Relaxed point defects in SrTiO3 (Pm-3m)

Each is one defect in a periodic cell, named by the atoms that it adds and removes. Nearby atoms may have rearranged, and its site needn't be the most stable one. Unless it was free, the lattice is the bulk crystal's, which may come from another functional.

One O vacancy (O77Sr26Ti26, charge +2), relaxed in r2SCAN:
129
Lattice="11.7211 3.907 0 0 11.7211 -3.907 3.907 0 11.7211" pbc="T T T"
O 2.014 7.83 -1.955
O 5.822 7.83 -1.954
O 7.809 9.75 -1.958
Ti 1.952 9.776 -1.957
Ti 5.863 9.785 -1.958
Ti 9.763 9.774 -1.961
O 5.918 11.748 -1.956
O 9.719 11.734 -1.953
O 1.746 11.779 -1.953
O 11.728 13.581 -1.957
Ti 9.826 13.676 -1.954
O 7.849 13.778 -1.953
O 3.893 9.889 -1.949
Sr 3.921 3.931 -0.052
Sr 7.794 3.887 -0.054
Sr 11.717 7.878 -0.072
O 1.773 1.956 0.05
O 5.873 1.959 0.01
O 1.948 5.854 0.001
O 5.852 5.859 0.008
O 9.941 5.86 0.046
Sr 3.891 7.827 -0.01
Sr 7.778 7.848 -0.044
O 1.951 9.774 0
O 5.861 9.768 0
O 9.767 9.759 -0.001
Sr 3.941 11.686 0.042
Sr 7.831 11.71 0.01
Sr 11.719 11.72 0
O 9.771 13.684 -0.002
O 3.872 5.757 1.949
O 7.827 9.647 1.947
O 3.899 1.949 1.953
Ti 2.116 1.953 1.955
Ti 5.973 1.965 1.954
O 1.746 3.849 1.953
O 5.861 3.907 1.953
O 9.977 3.965 1.952
Ti 5.751 5.848 1.951
Ti 1.896 5.86 1.955
O 7.822 5.863 1.953
Ti 9.605 5.861 1.951
O 2.002 7.801 1.952
O 5.804 7.788 1.954
O 9.975 7.755 1.952
Ti 1.955 9.759 1.96
O 3.911 9.785 1.958
Ti 5.859 9.751 1.958
Ti 9.767 9.757 1.957
O 11.714 9.861 1.956
O 5.898 11.706 1.953
O 9.706 11.705 1.953
O 11.714 13.636 1.967
Ti 9.756 13.666 1.962
O 13.664 15.622 1.95
O 1.778 1.954 3.859
O 5.871 1.954 3.897
O 1.958 5.849 3.903
O 5.847 5.857 3.895
O 9.946 5.857 3.856
Sr 3.89 7.821 3.92
Sr 7.783 7.842 3.948
O 5.871 9.762 3.905
O 9.76 9.752 3.904
Sr 3.9 11.72 3.899
Sr 7.807 11.717 3.91
Sr 11.711 11.727 3.913
O 9.731 13.67 3.915
O 13.672 13.672 3.908
Sr 11.725 3.844 3.978
Sr 3.927 3.926 3.958
Sr 7.798 3.883 3.959
Sr 11.72 7.87 3.974
O 3.894 1.928 5.799
O 7.808 1.971 5.846
O 7.836 5.851 5.785
Ti 5.863 1.945 5.858
O 5.849 3.904 5.858
O 9.776 3.903 5.861
O 3.914 5.866 5.863
Ti 5.867 5.864 5.854
Ti 9.787 5.859 5.862
O 11.722 5.863 5.929
Ti 13.655 5.855 5.864
O 5.869 7.814 5.861
O 9.762 7.81 5.856
O 13.69 7.809 5.855
O 3.907 9.771 5.857
Ti 5.861 9.768 5.859
O 7.813 9.767 5.86
Ti 9.765 9.766 5.861
O 11.72 9.764 5.861
Ti 13.682 9.769 5.863
O 5.865 11.725 5.864
O 9.755 11.722 5.858
O 13.674 11.721 5.86
Ti 9.757 13.674 5.864
O 11.713 13.671 5.857
Ti 13.666 13.672 5.857
Sr 3.907 11.665 7.746
O 5.869 1.948 7.81
Sr 3.909 3.906 7.804
Sr 7.811 3.908 7.813
Sr 11.72 3.908 7.823
O 5.896 5.866 7.804
O 9.754 5.866 7.816
O 13.676 5.86 7.813
Sr 3.914 7.807 7.809
Sr 7.819 7.818 7.81
Sr 11.727 7.814 7.82
O 5.865 9.782 7.816
O 9.757 9.775 7.815
O 13.675 9.769 7.812
Sr 7.844 11.693 7.772
Sr 11.737 11.715 7.798
O 13.671 13.687 7.816
O 3.906 1.952 9.7
Ti 5.839 1.955 9.767
O 7.79 1.964 9.84
O 5.851 3.912 9.767
O 9.776 3.911 9.767
O 13.659 3.912 9.771
O 7.819 5.843 9.783
O 3.913 5.898 9.754
Ti 5.871 5.871 9.762
Ti 9.764 5.868 9.768
O 11.733 5.884 9.824
Ti 13.694 5.865 9.763
O 13.684 7.819 9.769
